Relaxed structures from a DFT study of the aqueous cleavage of the Si-Si bond of SiH(SiH3)(OH)-SiH3 (a cluster model of silicon) by water; 3 further explicit waters

They can include metastable forms and fragments. Learned potentials proposed many of the starting structures.

The reactants' complex (16 H, 5 O and 3 Si atoms, singlet), relaxed in B3LYP-D4 in a continuum of water:
24
pbc="F F F"
O -0.47 1.079 1.193
Si -0.469 1.807 -0.308
Si 1.746 2.37 -0.858
Si -1.383 0.411 -1.969
O -2.182 -0.89 1.589
O 1.62 -1.865 -0.144
O 1.889 -0.093 1.94
O -0.912 -2.837 0.201
H -1.158 0.369 1.365
H -1.278 3.06 -0.26
H 2.553 1.145 -1.107
H 1.745 3.192 -2.098
H 2.397 3.152 0.227
H -2.745 -0.063 -1.605
H -1.478 1.182 -3.24
H -0.518 -0.773 -2.205
H -3.035 -0.73 1.159
H -1.767 -1.637 1.081
H 1.77 -1.239 0.608
H 1.64 -1.308 -0.937
H 1.82 -0.515 2.809
H 1.021 0.355 1.797
H 0.015 -2.51 0.066
H -0.82 -3.663 0.698

The products' complex (16 H, 5 O and 3 Si atoms, singlet), relaxed in B3LYP-D4 in a continuum of water:
24
pbc="F F F"
O -0.181 1.499 -1.054
Si 0.361 1.801 0.472
Si 1.505 -0.069 1.348
Si 2.442 0.207 -2.78
O -2.31 0.278 2.59
O -0.841 2.254 1.507
O -1.306 -0.88 -1.582
O -2.073 -1.897 0.881
H -0.6 0.616 -1.249
H 1.237 2.991 0.349
H 0.768 -1.334 1.087
H 2.86 -0.199 0.749
H 1.672 0.066 2.822
H 3.595 -0.384 -3.506
H 2.934 1.278 -1.883
H 1.487 0.769 -3.766
H -2.279 -0.507 1.994
H -3.25 0.5 2.666
H -1.411 1.543 1.908
H 1.78 -0.855 -1.987
H -0.607 -1.461 -1.921
H -1.579 -1.285 -0.726
H -2.85 -2.479 0.856
H -1.354 -2.454 1.224

An intermediate (16 H, 5 O and 3 Si atoms, singlet), relaxed in B3LYP-D4 in a continuum of water:
24
pbc="F F F"
O 0.128 -1.732 1.587
Si -0.475 -0.207 1.927
Si -2.827 -0.255 1.931
Si -1.708 1.156 -1.762
O 2.407 0.591 -0.261
O 2.743 -1.798 0.601
O 0.092 0.909 0.842
O 1.809 0.545 -2.764
H -0.348 -2.278 0.94
H 0.135 0.126 3.232
H -3.385 1.119 1.839
H -3.304 -0.874 3.198
H -3.339 -1.067 0.798
H -2.744 0.096 -2.101
H -2.506 2.388 -2.158
H -0.887 1.039 -3.05
H 2.205 0.575 -1.266
H 1.518 0.789 0.203
H 1.867 -1.893 1.042
H 2.247 1.24 -3.282
H -0.524 1.042 -0.009
H 2.643 -0.365 0.04
H 0.851 0.737 -2.839
H 3.402 -1.881 1.309

An intermediate (16 H, 5 O and 3 Si atoms, singlet), relaxed in B3LYP-D4 in a continuum of water:
24
pbc="F F F"
O 0.67 0.387 -0.114
Si -0.874 0.182 0.863
Si -1.652 2.38 0.502
Si 0.218 -0.144 2.929
O -1.199 -1.126 -0.247
O 0.18 -1.949 -2.155
O 2.175 -1.807 -0.526
O 0.415 0.545 -2.791
H 1.199 1.118 0.238
H -2.235 -0.157 1.561
H -0.64 3.407 0.107
H -2.326 2.891 1.732
H -2.69 2.399 -0.574
H 1.622 0.355 3.049
H 0.275 -1.6 3.269
H -0.563 0.503 4.026
H -0.468 -1.669 -1.367
H -2.039 -1.569 -0.058
H 0.299 -1.056 -2.631
H 1.058 -2.063 -1.651
H 1.739 -0.945 -0.274
H 3.045 -1.568 -0.882
H 1.244 0.84 -3.2
H 0.548 0.645 -1.807
